Relaxed structures: Al0.5625Ga0.4375N/In0.1875Al0.8125N on Mg0.125Zn0.875O(0001)

Each layer is strained to the substrate's lattice, and an alloy is one quasirandom cell.

Bulk Al0.5625Ga0.4375N, strained in its (0001) plane (9 Al, 7 Ga and 16 N atoms), relaxed in r2SCAN+rVV10:
32
Lattice="6.458 0 0 -3.229 5.5928 0 0 0 9.9836" pbc="T T T"
N 1.618 0.969 0.638
N 4.841 0.971 0.698
N -0.003 3.692 0.673
N 3.232 3.689 0.664
Al 0.008 1.861 1.229
Al 3.221 1.862 1.232
Ga -1.616 4.666 1.242
Ga 1.616 4.657 1.243
N 0.039 1.884 3.138
N 3.189 1.888 3.134
N 1.617 4.618 3.2
N -1.617 4.661 3.21
Al 1.617 0.936 3.718
Ga 4.841 0.94 3.715
Al -0.002 3.724 3.727
Al 3.231 3.721 3.735
N 1.652 0.915 5.613
N 3.232 3.723 5.643
N -0.002 3.765 5.626
N 4.808 0.918 5.671
Ga 0.008 1.863 6.203
Al 3.221 1.865 6.2
Al -1.614 4.666 6.185
Al 1.615 4.656 6.184
N 3.189 1.842 8.1
N -1.615 4.706 8.094
N 1.614 4.661 8.083
N 0.037 1.842 8.157
Al 1.62 0.93 8.709
Ga 4.836 0.932 8.706
Ga -0.003 3.734 8.698
Ga 3.231 3.727 8.688

A superlattice of the two layers (32 Al, 10 Ga, 6 In and 48 N atoms), relaxed in r2SCAN:
96
Lattice="6.458 0 0 -3.229 5.5928 0 0 0 30.2272" pbc="T T T"
N -0.002 3.707 0.613
N 1.616 0.951 0.67
N 4.842 0.953 0.678
N 3.232 3.691 0.823
Al 0.003 1.867 1.21
Al 3.227 1.842 1.262
Ga -1.596 4.662 1.294
Ga 1.597 4.659 1.289
N 0.037 1.889 3.127
N 3.192 1.869 3.155
N 1.603 4.617 3.231
N -1.605 4.657 3.243
Al 1.614 0.935 3.725
Ga 4.845 0.94 3.731
Al 3.23 3.713 3.731
Al -0.003 3.717 3.755
N 1.647 0.914 5.612
N 3.23 3.719 5.638
N -0.003 3.757 5.641
N 4.81 0.916 5.676
Ga 0.008 1.857 6.21
Al 3.219 1.862 6.192
Al -1.618 4.664 6.179
Al 1.617 4.653 6.181
N 3.188 1.838 8.086
N -1.618 4.708 8.082
N 1.615 4.662 8.072
N 0.036 1.838 8.154
Al 1.621 0.93 8.699
Ga 4.833 0.932 8.696
Ga -0.005 3.734 8.674
Ga 3.231 3.723 8.665
N 1.621 0.972 10.607
N -0.003 3.692 10.621
N 3.232 3.685 10.614
N 4.839 0.974 10.667
Al 0.009 1.869 11.185
Al 3.222 1.871 11.203
Ga 1.618 4.65 11.186
Ga -1.617 4.658 11.186
N 0.041 1.901 13.088
N 3.191 1.905 13.11
N 1.619 4.61 13.127
N -1.617 4.654 13.137
Al 1.61 0.922 13.635
Ga 4.853 0.925 13.631
Al 0 3.747 13.674
Al 3.231 3.755 13.702
N 1.601 0.788 15.488
N 4.859 0.792 15.545
N 0 3.868 15.574
N 3.23 3.88 15.628
In 3.221 1.849 16.238
Al -1.59 4.686 16.197
Al 1.591 4.678 16.208
In 0.011 1.874 16.282
N 1.479 4.747 18.133
N -1.478 4.752 18.127
N 3.227 1.717 18.376
N 0.002 1.864 18.444
Al -0.001 3.77 18.833
In 3.232 3.772 18.814
Al 1.628 0.907 18.898
Al 4.83 0.906 18.893
N -0.001 3.748 20.747
N 1.616 0.908 20.802
N 4.842 0.908 20.798
N 3.229 3.729 20.946
Al -0.001 1.87 21.309
Al 3.229 1.85 21.367
Al -1.603 4.652 21.376
Al 1.602 4.653 21.374
N 0 1.88 23.22
N -1.603 4.647 23.243
N 1.602 4.648 23.242
N 3.229 1.865 23.265
Al 1.607 0.913 23.753
Al 4.851 0.913 23.754
Al 0 3.743 23.804
Al 3.229 3.752 23.795
N 1.598 0.785 25.604
N 4.86 0.784 25.604
N 0 3.863 25.696
N 3.229 3.879 25.729
In 3.229 1.844 26.328
Al -1.594 4.682 26.309
Al 1.594 4.682 26.31
In 0 1.863 26.383
N -1.481 4.751 28.237
N 1.482 4.751 28.241
N 3.23 1.715 28.467
N 0 1.862 28.539
Al -0.001 3.767 28.928
In 3.23 3.768 28.923
Al 1.628 0.911 28.995
Al 4.831 0.912 28.998

A superlattice of the two layers (35 Al, 9 Ga, 4 In and 48 N atoms), relaxed in r2SCAN:
96
Lattice="6.458 0 0 -3.229 5.5928 0 0 0 30.2272" pbc="T T T"
N 0.036 1.885 0.623
N 3.193 1.868 0.648
N 1.602 4.615 0.671
N -1.603 4.656 0.682
Al 1.615 0.927 1.214
Ga 4.844 0.931 1.222
Al -0.002 3.721 1.233
Al 3.23 3.718 1.208
N 1.647 0.909 3.113
N 3.23 3.721 3.131
N -0.003 3.76 3.132
N 4.81 0.911 3.178
Ga 0.008 1.858 3.714
Al 3.219 1.862 3.7
Al 1.617 4.65 3.693
Al -1.618 4.66 3.691
N 3.188 1.839 5.607
N -1.617 4.703 5.605
N 1.614 4.657 5.596
N 0.036 1.839 5.672
Al 1.62 0.927 6.227
Ga 4.834 0.929 6.223
Ga -0.005 3.732 6.215
Ga 3.231 3.723 6.205
N 1.619 0.967 8.145
N 4.84 0.97 8.205
N -0.003 3.692 8.18
N 3.232 3.686 8.17
Al 0.008 1.86 8.737
Al 3.221 1.862 8.749
Ga -1.618 4.663 8.758
Ga 1.618 4.654 8.757
N 0.04 1.883 10.646
N 3.189 1.889 10.658
N 1.62 4.616 10.721
N -1.619 4.66 10.735
Al 1.613 0.938 11.238
Ga 4.847 0.941 11.235
Al 0 3.719 11.244
Al 3.23 3.721 11.277
N 1.642 0.921 13.136
N 0 3.755 13.14
N 4.818 0.922 13.189
N 3.23 3.724 13.205
Al 3.224 1.84 13.73
Al -1.589 4.676 13.713
Al 1.59 4.67 13.722
Ga 0.006 1.867 13.762
N 3.226 1.713 15.619
N -1.482 4.742 15.607
N 1.483 4.737 15.613
N 0.002 1.865 15.749
In 3.231 3.731 16.23
Al 1.633 0.924 16.262
Al 4.824 0.924 16.256
Al -0.001 3.752 16.251
N 1.621 0.932 18.19
N 4.836 0.933 18.187
N -0.001 3.739 18.171
N 3.229 3.73 18.367
Al -0.001 1.874 18.738
Al 3.229 1.858 18.803
Al -1.601 4.665 18.783
Al 1.6 4.665 18.781
N 0 1.881 20.658
N 3.229 1.869 20.708
N -1.603 4.661 20.668
N 1.603 4.661 20.666
Al 1.607 0.919 21.206
Al 4.851 0.919 21.206
Al 0 3.751 21.238
Al 3.229 3.761 21.231
N 1.598 0.791 23.067
N 4.861 0.791 23.067
N 0.001 3.867 23.146
N 3.229 3.883 23.181
In 3.23 1.851 23.806
Al -1.593 4.684 23.773
Al 1.594 4.684 23.775
In 0 1.871 23.861
N -1.48 4.748 25.715
N 1.482 4.748 25.719
N 3.23 1.718 25.96
N 0.001 1.865 26.034
Al 0 3.771 26.434
In 3.231 3.772 26.425
Al 1.629 0.904 26.49
Al 4.831 0.905 26.493
N 1.616 0.902 28.403
N 4.843 0.904 28.41
N -0.001 3.748 28.369
N 3.232 3.73 28.571
Al 0.004 1.862 28.928
Al 3.227 1.841 28.979
Al -1.601 4.658 29.015
Al 1.602 4.655 29.011
